Relaxed surfaces of GdTaO4 (C2/c)

Miller indices refer to the conventional cell with roughly a = 7.1 Å, b = 11.1 Å, c = 5.1 Å, beta = 130.2°. A slab's termination, or an adsorbate's site, needn't be the most stable one. Unless it was free, the lattice is the bulk crystal's, which may come from another functional.

A (010) slab (6 Gd, 24 O and 6 Ta atoms), relaxed in r2SCAN with the first 16 atoms held:
36
Lattice="5.0873 0 0 -0.5209 5.3755 0 0 0 31.0902" pbc="T T F"
O 2.432 0.832 12.311
O -0.41 4.544 12.311
O -0.149 1.856 13.235
O 2.172 3.519 13.235
Gd 3.815 0 14.085
Ta 1.011 2.688 14.429
O 2.245 1.401 15.195
O -0.223 3.975 15.195
O 4.789 1.401 15.895
O 2.321 3.975 15.895
Ta 3.555 2.688 16.661
Gd 1.272 0 17.005
O 2.395 1.856 17.856
O 4.715 3.519 17.856
O 4.976 0.832 18.779
O 2.134 4.544 18.779
O 4.754 1.115 7.716
O 2.356 4.261 7.716
Gd 1.011 2.688 8.64
Ta 3.815 0 8.824
O 2.494 1.233 9.59
O 4.616 4.142 9.59
O 0.02 1.311 10.402
O 2.002 4.065 10.402
Ta 1.272 0 11.113
Gd 3.555 2.688 11.477
Gd 1.011 2.688 19.614
Ta 3.815 0 19.977
O 2.564 1.311 20.689
O 4.546 4.065 20.689
O -0.049 1.233 21.501
O 2.072 4.143 21.501
Ta 1.272 0 22.266
Gd 3.555 2.688 22.451
O 2.21 1.115 23.374
O -0.187 4.26 23.374
